Relaxed structures from a DFT study of interstitial O at the Σ3 (112)[1-10] symmetric tilt grain boundary in CsCl-type NiAl

They can include metastable forms and reference structures, such as a clean host or a free molecule. Learned potentials proposed many of the starting structures, and made any amorphous part.

A bicrystal and its third vector (Al88Ni88O), relaxed in r2SCAN:
177
Lattice="8.0999 4.9602 -0.0001 -8.0999 4.9602 -0.0001 0 -0.0003 26.0501" pbc="T T T"
Al -1.015 0.857 0
Ni -5.065 3.345 0
Ni -1.013 3.343 0
Ni 3.038 3.344 -0.001
Al -5.06 5.819 -0.001
Al -1.013 5.818 -0.001
Al 3.037 5.819 -0.001
Ni -1.013 8.304 0
Al -3.039 2.506 1.306
Al 1.012 2.503 1.304
Ni 1.013 4.949 1.262
Ni -7.088 4.951 1.257
Ni -3.037 4.952 1.264
Ni 5.062 4.95 1.262
Al -3.037 7.464 1.307
Al 1.011 7.463 1.305
Ni -1.014 1.667 2.35
Al -5.064 4.159 2.383
Al -1.013 4.159 2.387
Al 3.038 4.159 2.387
Ni -5.063 6.63 2.352
Ni -1.011 6.628 2.355
Ni 3.036 6.629 2.353
Al -1.013 9.117 2.384
Al 1.012 0.845 3.553
Ni -3.042 3.349 3.584
Ni 1.015 3.343 3.581
Ni 5.065 3.348 3.588
Al -3.037 5.812 3.567
Al 1.012 5.807 3.566
Al 5.061 5.81 3.562
Ni 1.011 8.302 3.58
Al -1.016 2.506 4.72
Al 3.041 2.506 4.73
Ni -5.068 4.991 4.731
Ni -1.015 4.989 4.744
Ni 3.04 4.991 4.74
Ni 7.089 4.992 4.732
Al -1.011 7.464 4.734
Al 3.034 7.465 4.73
Ni 1.01 1.676 5.865
Al -3.044 4.163 5.914
Al 1.015 4.151 5.908
Al 5.066 4.16 5.92
Ni 1.014 6.631 5.904
Ni -3.038 6.653 5.897
Ni 5.062 6.651 5.885
Al 1.012 9.108 5.909
Al -1.014 0.83 7.064
Ni -5.064 3.298 7.103
Ni -1.019 3.302 7.08
Ni 3.047 3.304 7.106
Al -5.067 5.792 7.064
Al -1.02 5.795 7.077
Al 3.046 5.789 7.075
Ni -1.008 8.266 7.108
Al 1.008 2.472 8.21
Ni -7.093 4.946 8.233
Ni -3.055 4.972 8.249
Ni 1.015 4.96 8.231
Al -3.038 2.491 8.255
Ni 5.073 4.969 8.259
Al 1.015 7.438 8.264
Al -3.037 7.451 8.279
Ni -1.013 1.652 9.394
Al -5.066 4.135 9.423
Al 3.047 4.145 9.441
Al -1.04 4.15 9.398
Ni -5.094 6.595 9.403
Ni -1.004 6.606 9.424
Ni 3.049 6.609 9.407
Al -1.001 9.099 9.432
Ni 0.953 3.331 10.462
Al 1.008 0.811 10.591
Ni -3.038 3.317 10.643
Al -3.026 5.78 10.613
Al 1.034 5.769 10.608
Al 5.085 5.799 10.608
Ni 1.022 8.255 10.635
Ni 5.106 3.348 10.677
Al 3.133 2.433 11.628
Al -1.026 2.477 11.69
Ni -5.054 4.954 11.725
Ni -1 4.96 11.728
Ni 7.097 4.972 11.747
Ni 3.1 5.062 11.738
Al -0.988 7.417 11.711
Al 3.05 7.445 11.703
Ni 0.744 1.4 13.025
O 2.083 2.83 13.025
Al -3.04 4.122 13.025
Al 5.108 4.126 13.025
Al 0.917 4.198 13.024
Ni -2.978 6.57 13.025
Ni 1.05 6.577 13.025
Ni 5.056 6.594 13.024
Al 1.038 9.006 13.025
Ni -5.054 4.954 14.324
Ni -1 4.959 14.321
Ni 7.098 4.972 14.302
Ni 3.099 5.062 14.311
Al -0.988 7.417 14.338
Al 3.05 7.444 14.346
Al 3.133 2.432 14.422
Al -1.027 2.476 14.36
Ni -3.038 3.316 15.406
Ni 5.106 3.348 15.372
Al -3.026 5.779 15.436
Al 1.034 5.768 15.441
Al 5.085 5.798 15.441
Ni 1.022 8.255 15.414
Al 1.008 0.811 15.459
Ni 0.953 3.33 15.587
Al -5.066 4.134 16.626
Al 3.047 4.144 16.608
Ni -5.094 6.595 16.646
Ni -1.004 6.605 16.626
Ni 3.049 6.608 16.642
Al -1.001 9.098 16.617
Ni -1.013 1.651 16.655
Al -1.04 4.15 16.651
Al -3.038 2.491 17.795
Al 1.008 2.471 17.839
Ni -7.093 4.946 17.817
Ni -3.056 4.971 17.8
Ni 1.015 4.959 17.818
Ni 5.073 4.968 17.79
Al 1.015 7.437 17.785
Al -3.037 7.45 17.77
Ni -5.064 3.298 18.946
Ni 3.047 3.304 18.943
Ni -1.008 8.265 18.941
Al -1.015 0.829 18.985
Ni -1.019 3.302 18.969
Al -5.067 5.791 18.985
Al -1.02 5.795 18.972
Al 3.046 5.788 18.974
Al -3.044 4.162 20.135
Al 1.015 4.151 20.142
Al 5.066 4.159 20.129
Ni 1.014 6.63 20.145
Al 1.012 9.108 20.14
Ni 1.01 1.675 20.184
Ni -3.038 6.653 20.152
Ni 5.062 6.65 20.164
Al -1.016 2.505 21.329
Al 3.041 2.506 21.32
Ni -5.068 4.99 21.318
Ni -1.015 4.988 21.305
Ni 3.04 4.991 21.309
Ni 7.088 4.991 21.317
Al -1.011 7.463 21.315
Al 3.034 7.464 21.319
Al 1.012 0.844 22.496
Ni -3.042 3.349 22.465
Ni 1.015 3.342 22.468
Ni 5.065 3.348 22.462
Al -3.037 5.811 22.482
Al 1.012 5.806 22.483
Al 5.061 5.81 22.487
Ni 1.011 8.301 22.469
Ni -1.014 1.666 23.699
Al -5.064 4.158 23.666
Al -1.013 4.159 23.662
Al 3.038 4.159 23.662
Ni -5.063 6.629 23.697
Ni -1.011 6.628 23.695
Ni 3.036 6.628 23.696
Al -1.013 9.117 23.665
Al -3.039 2.505 24.743
Al 1.012 2.503 24.745
Al -3.037 7.464 24.742
Al 1.011 7.462 24.744
Ni 1.012 4.948 24.787
Ni 5.062 4.95 24.787
Ni -7.088 4.95 24.792
Ni -3.037 4.951 24.786

A bicrystal and its third vector (Al44Ni44O), relaxed in r2SCAN:
89
Lattice="4.05 4.9602 -0.0001 -4.05 4.9602 -0.0001 0.0002 -0.0006 26.1234" pbc="T T T"
Ni -1.017 3.324 0.001
Al -1.014 5.799 0.001
Al 3.033 5.8 0.002
Ni -1.015 8.286 0.001
Al 1.008 2.489 1.309
Ni -3.04 4.937 1.261
Ni 1.009 4.933 1.264
Al 1.009 7.449 1.307
Ni -1.018 1.654 2.355
Al -1.016 4.145 2.388
Al 3.034 4.144 2.386
Ni -1.015 6.615 2.351
Ni 1.01 3.332 3.586
Al -3.039 5.795 3.561
Al 1.007 5.796 3.566
Ni 1.008 8.292 3.583
Al -1.019 2.494 4.727
Ni -1.016 4.98 4.74
Ni 3.034 4.981 4.732
Al -1.013 7.455 4.73
Ni 1.01 1.679 5.878
Al -3.043 4.147 5.91
Al 1.011 4.148 5.913
Ni 1.009 6.626 5.905
Ni -1.023 3.296 7.089
Al -1.02 5.79 7.07
Al 3.036 5.787 7.068
Ni -1.004 8.262 7.1
Al 1.012 2.481 8.221
Ni -3.048 4.959 8.234
Ni 1.01 4.975 8.242
Al 1.006 7.448 8.271
Ni -1.01 1.66 9.398
Al -1.031 4.147 9.403
Al 3.044 4.148 9.438
Ni -1.029 6.606 9.421
Ni 0.977 3.341 10.482
Al -3.03 5.789 10.597
Al 1.046 5.77 10.62
Ni 1.031 8.285 10.665
Al -1 2.476 11.709
Ni -0.983 4.938 11.721
Ni 3.088 5.031 11.748
Al -0.921 7.377 11.657
Ni 0.773 1.403 13.062
O 2.101 2.842 13.064
Al -2.958 4.052 13.063
Al 0.906 4.192 13.062
Ni 1.073 6.56 13.063
Al -1 2.474 14.417
Ni -0.982 4.935 14.405
Ni 3.089 5.028 14.377
Al -0.921 7.373 14.47
Al -3.03 5.786 15.528
Al 1.047 5.767 15.507
Ni 1.032 8.282 15.461
Ni 0.977 3.338 15.646
Ni -1.009 1.657 16.729
Al -1.031 4.144 16.724
Al 3.044 4.145 16.687
Ni -1.029 6.603 16.705
Al 1.013 2.478 17.905
Ni -3.048 4.956 17.892
Ni 1.011 4.973 17.884
Al 1.006 7.445 17.856
Ni -1.023 3.294 19.038
Ni -1.004 8.259 19.026
Al -1.019 5.787 19.056
Al 3.036 5.784 19.058
Ni 1.01 1.676 20.248
Al -3.042 4.144 20.216
Al 1.012 4.145 20.214
Ni 1.01 6.623 20.221
Al -1.018 2.491 21.4
Ni -1.016 4.976 21.385
Ni 3.034 4.978 21.394
Al -1.012 7.452 21.396
Ni 1.01 3.33 22.54
Ni 1.008 8.289 22.543
Al -3.039 5.792 22.565
Al 1.008 5.793 22.56
Al -1.016 4.142 23.738
Al 3.035 4.142 23.74
Ni -1.017 1.652 23.772
Ni -1.015 6.612 23.775
Al 1.008 2.487 24.818
Al 1.01 7.446 24.819
Ni -3.04 4.934 24.865
Ni 1.009 4.93 24.862

A bicrystal and its third vector (Al22Ni22O), relaxed in r2SCAN:
45
Lattice="4.05 0 -0.0001 0 4.9602 0.0002 -0.0005 0.0011 26.3263" pbc="T T T"
Al 3.034 0.857 0
Ni 3.035 3.343 0
Al 1.009 2.508 1.308
Ni 1.01 4.953 1.26
Ni 3.034 1.672 2.35
Al 3.034 4.162 2.386
Al 1.009 0.85 3.562
Ni 1.009 3.346 3.585
Ni 3.033 0.033 4.735
Al 3.035 2.506 4.727
Ni 1.01 1.679 5.897
Al 1.009 4.158 5.912
Al 3.033 0.842 7.071
Ni 3.037 3.311 7.085
Ni 1.006 0.026 8.243
Al 1.008 2.498 8.238
Ni 3.025 1.673 9.426
Al 3.035 4.165 9.413
Ni 1.009 3.355 10.516
Al 1.05 0.818 10.634
Al 3.118 2.422 11.691
Ni 3.124 4.942 11.741
Ni 0.785 1.348 13.165
O 2.116 2.726 13.162
Al 0.939 4.065 13.164
Al 3.115 2.422 14.635
Ni 3.12 4.943 14.585
Al 1.047 0.818 15.693
Ni 1.005 3.354 15.81
Ni 3.021 1.673 16.901
Al 3.031 4.165 16.913
Ni 1.002 0.026 18.083
Al 1.004 2.498 18.088
Ni 3.033 3.311 19.242
Al 3.029 0.842 19.255
Ni 1.006 1.679 20.429
Al 1.006 4.158 20.414
Ni 3.03 0.033 21.591
Al 3.032 2.506 21.599
Ni 1.006 3.346 22.742
Al 1.006 0.85 22.764
Al 3.032 4.162 23.94
Ni 3.031 1.673 23.976
Al 1.007 2.507 25.019
Ni 1.008 4.953 25.067
